Relaxed structures: Pm-3m TaIr3(100) on R-3m RbNdS2(10-14)

5 cells of TaIr3(100) on 2 of RbNdS2(10-14), with [02-1] along [1-210]; the film is strained by +4.1% and −3.4% in the plane and +0.0% along its normal. The learned potential PET-MAD placed the film on the substrate, for up to three pairs of terminations. DFT then relaxed up to 6 Å on each side of the interface, with the rest of the substrate held and the rest of the film rigid, and the same atoms of each slab alone.

The interface (45 Ir, 12 Nd, 12 Rb, 24 S and 15 Ta atoms), relaxed in r2SCAN+rVV10:
108
Lattice="8.3916 0 0 0 9.0447 0 0 0 40.96" pbc="T T F"
S 0.003 1.717 6.612
S 4.198 1.717 6.612
Rb 2.103 8.158 6.624
Rb 6.299 8.158 6.624
Nd 2.098 3.547 6.923
Nd 6.293 3.547 6.923
S 0.001 5.561 6.974
S 4.197 5.561 6.974
S 2.098 3.72 9.728
S 6.294 3.72 9.728
Rb 0.002 1.155 9.876
Rb 4.197 1.155 9.876
Nd 4.195 5.734 9.855
Nd 8.391 5.734 9.855
S 2.097 7.674 10.052
S 6.293 7.674 10.052
S 0 5.791 12.795
S 4.196 5.791 12.795
Rb 2.098 3.205 13
Rb 6.294 3.205 13
Nd 2.098 7.728 13
Nd 6.294 7.728 13
S 0 0.62 13.206
S 4.196 0.62 13.206
S 2.098 7.737 15.863
S 6.294 7.737 15.863
Nd 0 0.629 16.069
Nd 4.196 0.629 16.069
Rb 0 5.152 16.069
Rb 4.196 5.152 16.069
S 2.098 2.567 16.274
S 6.294 2.567 16.274
S 0.013 0.626 18.893
S 4.191 0.626 18.871
Nd 2.106 2.565 19.133
Nd 6.298 2.563 19.143
Rb 2.101 7.068 19.161
Rb 6.302 7.064 19.168
S 0.005 4.496 19.336
S 4.199 4.502 19.334
Rb 4.248 8.948 21.888
S 6.297 2.417 22.004
Rb 8.39 8.935 21.967
S 2.144 2.442 22.083
Nd 4.202 4.321 22.213
Nd 0.069 4.391 22.218
S 2.102 6.493 22.618
S 6.366 6.326 22.691
Ir 2.325 3.026 24.556
Ir 7.377 1.335 24.742
Ir 4.922 2.258 24.673
Ir 5.711 4.941 24.708
Ir 3.184 5.798 24.671
Ir 0.663 6.67 24.665
Ir 6.492 7.676 24.681
Ir 1.539 0.406 24.772
Ir 4.01 8.534 24.803
Ir 8.191 3.971 24.867
Ta 3.231 1.355 26.476
Ir 4.007 4.019 26.523
Ta 1.535 4.932 26.496
Ta 4.859 6.721 26.504
Ta 8.214 8.538 26.452
Ir 5.729 0.362 26.605
Ir 0.696 2.183 26.602
Ta 6.506 3.076 26.558
Ir 7.415 5.882 26.588
Ir 2.323 7.626 26.6
Ir 1.515 0.391 28.534
Ir 7.391 1.297 28.535
Ir 4.859 2.206 28.539
Ir 2.353 3.116 28.531
Ir 8.222 4.019 28.514
Ir 5.697 4.905 28.523
Ir 3.192 5.822 28.528
Ir 0.669 6.718 28.542
Ir 6.548 7.638 28.543
Ir 4.024 8.536 28.517
Ta 3.188 1.301 30.415
Ta 6.544 3.11 30.415
Ta 1.51 4.918 30.415
Ta 4.866 6.727 30.415
Ta 8.223 8.536 30.415
Ir 5.703 0.393 30.464
Ir 0.668 2.202 30.464
Ir 4.025 4.011 30.464
Ir 7.382 5.82 30.464
Ir 2.347 7.629 30.464
Ir 1.506 0.396 32.413
Ir 7.383 1.299 32.429
Ir 4.863 2.205 32.413
Ir 2.348 3.108 32.429
Ir 8.22 4.013 32.413
Ir 5.704 4.917 32.429
Ir 3.185 5.822 32.413
Ir 0.669 6.726 32.429
Ir 6.542 7.631 32.413
Ir 4.026 8.535 32.429
Ir 5.704 0.393 34.3
Ta 3.189 1.301 34.288
Ir 0.669 2.202 34.3
Ta 6.545 3.11 34.288
Ir 4.026 4.011 34.3
Ta 1.511 4.919 34.288
Ir 7.382 5.82 34.3
Ta 4.867 6.728 34.288
Ir 2.347 7.629 34.3
Ta 8.224 8.537 34.288

The strained slab of Pm-3m TaIr3(100) alone (45 Ir and 15 Ta atoms), relaxed in r2SCAN+rVV10:
60
Lattice="8.3916 0 0 0 9.0447 0 0 0 23.04" pbc="T T F"
Ir 4.172 0.058 6.745
Ir 7.528 1.867 6.745
Ir 2.494 3.676 6.745
Ir 5.85 5.485 6.745
Ir 0.815 7.294 6.745
Ir 1.654 0.962 6.753
Ir 5.011 2.771 6.753
Ir 8.367 4.58 6.753
Ir 3.333 6.389 6.753
Ir 6.689 8.197 6.753
Ta 8.367 0.058 8.487
Ta 3.333 1.867 8.487
Ta 6.689 3.676 8.487
Ta 1.654 5.485 8.487
Ta 5.011 7.294 8.488
Ir 5.85 0.962 8.598
Ir 0.815 2.771 8.598
Ir 4.172 4.58 8.598
Ir 7.529 6.389 8.598
Ir 2.494 8.198 8.598
Ir 4.172 0.058 10.537
Ir 1.654 0.962 10.531
Ir 7.528 1.867 10.537
Ir 5.011 2.771 10.531
Ir 2.493 3.676 10.537
Ir 8.368 4.58 10.531
Ir 5.85 5.485 10.537
Ir 3.333 6.389 10.531
Ir 0.815 7.294 10.537
Ir 6.689 8.198 10.531
Ta 8.369 0.059 12.42
Ta 3.334 1.868 12.42
Ta 6.69 3.677 12.42
Ta 1.655 5.486 12.42
Ta 5.012 7.295 12.42
Ir 5.849 0.961 12.469
Ir 0.814 2.77 12.469
Ir 4.171 4.579 12.469
Ir 7.528 6.387 12.469
Ir 2.493 8.196 12.469
Ir 4.172 0.058 14.435
Ir 1.653 0.963 14.419
Ir 7.529 1.867 14.435
Ir 5.009 2.772 14.419
Ir 2.494 3.676 14.435
Ir 8.366 4.581 14.419
Ir 5.85 5.485 14.435
Ir 3.331 6.39 14.419
Ir 0.816 7.294 14.435
Ir 6.688 8.199 14.419
Ta 8.37 0.059 16.294
Ir 5.85 0.961 16.306
Ta 3.335 1.868 16.294
Ir 0.815 2.769 16.306
Ta 6.691 3.677 16.294
Ir 4.172 4.578 16.306
Ta 1.657 5.486 16.294
Ir 7.528 6.387 16.306
Ta 5.013 7.295 16.294
Ir 2.493 8.196 16.306

The interface (45 Ir, 12 Nd, 12 Rb, 24 S and 15 Ta atoms), relaxed in r2SCAN+rVV10:
108
Lattice="8.3916 0 0 0 9.0447 0 0 0 43.2" pbc="T T F"
S 0.003 1.717 7.62
S 4.198 1.717 7.62
Rb 2.103 8.158 7.631
Rb 6.299 8.158 7.631
Nd 2.098 3.547 7.931
Nd 6.293 3.547 7.931
S 0.001 5.561 7.981
S 4.197 5.561 7.981
S 2.098 3.72 10.735
S 6.294 3.72 10.735
Rb 0.002 1.155 10.883
Rb 4.197 1.155 10.883
Nd 4.195 5.734 10.863
Nd 8.391 5.734 10.863
S 2.097 7.674 11.059
S 6.293 7.674 11.059
S 0 5.791 13.802
S 4.196 5.791 13.802
Rb 2.098 3.205 14.008
Rb 6.294 3.205 14.008
Nd 2.098 7.728 14.008
Nd 6.294 7.728 14.008
S 0 0.62 14.213
S 4.196 0.62 14.213
S 2.098 7.737 16.871
S 6.294 7.737 16.871
Nd 0 0.629 17.076
Nd 4.196 0.629 17.076
Rb 0 5.152 17.076
Rb 4.196 5.152 17.076
S 2.098 2.567 17.282
S 6.294 2.567 17.282
S 0.002 0.711 19.905
S 4.188 0.695 19.931
Nd 6.295 2.624 20.099
Nd 2.098 2.688 20.187
Rb 2.099 7.115 20.206
Rb 6.304 7.15 20.242
S 8.345 4.546 20.352
S 4.252 4.57 20.368
Rb 0.153 0.031 22.956
Rb 4.139 0.087 23.019
S 2.126 2.73 23.05
Nd 4.201 4.556 23.306
Nd 8.38 4.564 23.362
S 6.269 2.451 23.581
S 2.118 6.555 23.726
S 6.344 6.62 23.777
Ta 2.337 3.096 25.734
Ir 4.979 2.63 25.763
Ir 3.29 6.04 25.849
Ta 7.517 1.721 25.886
Ta 0.815 6.982 25.93
Ir 6.686 7.968 25.857
Ir 1.568 0.622 26.008
Ta 5.928 5.285 25.96
Ir 0.002 4.309 26.076
Ta 4.083 8.797 26.085
Ir 5.838 0.704 27.759
Ir 3.323 1.636 27.758
Ir 6.643 3.362 27.817
Ir 4.128 4.29 27.751
Ir 4.973 6.985 27.771
Ir 0.792 2.479 27.889
Ir 1.649 5.245 27.869
Ir 7.501 6.14 27.868
Ir 2.438 7.88 27.853
Ir 8.31 8.8 27.856
Ir 1.632 0.679 29.78
Ta 7.492 1.571 29.806
Ir 4.979 2.488 29.765
Ta 2.478 3.409 29.806
Ir 8.339 4.293 29.786
Ta 5.802 5.186 29.796
Ir 3.315 6.106 29.79
Ta 0.782 7.007 29.81
Ir 6.64 7.911 29.785
Ta 4.149 8.833 29.809
Ir 5.819 0.679 31.706
Ir 3.303 1.583 31.716
Ir 0.784 2.488 31.706
Ir 6.659 3.392 31.716
Ir 4.141 4.297 31.706
Ir 1.624 5.201 31.716
Ir 7.498 6.106 31.706
Ir 4.981 7.01 31.716
Ir 2.463 7.915 31.706
Ir 8.338 8.819 31.716
Ir 1.624 0.676 33.676
Ta 7.498 1.586 33.719
Ir 4.98 2.485 33.676
Ta 2.463 3.395 33.719
Ir 8.337 4.294 33.676
Ta 5.82 5.204 33.719
Ir 3.302 6.103 33.676
Ta 0.785 7.013 33.719
Ir 6.659 7.912 33.676
Ta 4.142 8.822 33.719
Ir 5.824 0.677 35.491
Ir 3.305 1.58 35.512
Ir 0.789 2.486 35.491
Ir 6.662 3.389 35.512
Ir 4.145 4.295 35.491
Ir 1.627 5.198 35.512
Ir 7.502 6.104 35.491
Ir 4.983 7.007 35.512
Ir 2.467 7.913 35.491
Ir 8.34 8.816 35.512

The strained slab of Pm-3m TaIr3(100) alone (45 Ir and 15 Ta atoms), relaxed in r2SCAN+rVV10:
60
Lattice="8.3916 0 0 0 9.0447 0 0 0 23.04" pbc="T T F"
Ir 1.623 0.712 6.746
Ir 4.979 2.521 6.746
Ir 8.336 4.33 6.746
Ir 3.301 6.139 6.746
Ir 6.658 7.948 6.746
Ta 7.497 1.617 6.752
Ta 2.462 3.426 6.752
Ta 5.819 5.235 6.752
Ta 0.784 7.044 6.752
Ta 4.141 8.853 6.752
Ir 5.819 0.712 8.627
Ir 3.301 1.617 8.608
Ir 0.784 2.521 8.627
Ir 6.658 3.426 8.608
Ir 4.14 4.33 8.627
Ir 1.623 5.235 8.608
Ir 7.497 6.139 8.627
Ir 4.979 7.044 8.608
Ir 2.462 7.948 8.627
Ir 8.336 8.852 8.608
Ir 1.623 0.712 10.576
Ta 7.497 1.618 10.611
Ir 4.979 2.521 10.576
Ta 2.462 3.427 10.611
Ir 8.336 4.33 10.576
Ta 5.819 5.236 10.611
Ir 3.301 6.139 10.576
Ta 0.784 7.045 10.611
Ir 6.658 7.948 10.576
Ta 4.14 8.854 10.611
Ir 5.818 0.713 12.5
Ir 3.302 1.617 12.511
Ir 0.783 2.522 12.5
Ir 6.658 3.426 12.511
Ir 4.14 4.331 12.5
Ir 1.623 5.235 12.511
Ir 7.497 6.14 12.5
Ir 4.98 7.044 12.511
Ir 2.462 7.948 12.5
Ir 8.336 8.853 12.511
Ir 1.623 0.71 14.471
Ta 7.497 1.62 14.514
Ir 4.979 2.519 14.471
Ta 2.462 3.429 14.514
Ir 8.336 4.328 14.471
Ta 5.819 5.238 14.514
Ir 3.301 6.137 14.471
Ta 0.784 7.047 14.514
Ir 6.657 7.946 14.471
Ta 4.141 8.856 14.514
Ir 5.822 0.711 16.286
Ir 3.304 1.614 16.306
Ir 0.787 2.52 16.286
Ir 6.66 3.423 16.306
Ir 4.144 4.329 16.286
Ir 1.625 5.232 16.306
Ir 7.501 6.138 16.286
Ir 4.982 7.041 16.306
Ir 2.466 7.947 16.286
Ir 8.339 8.85 16.306
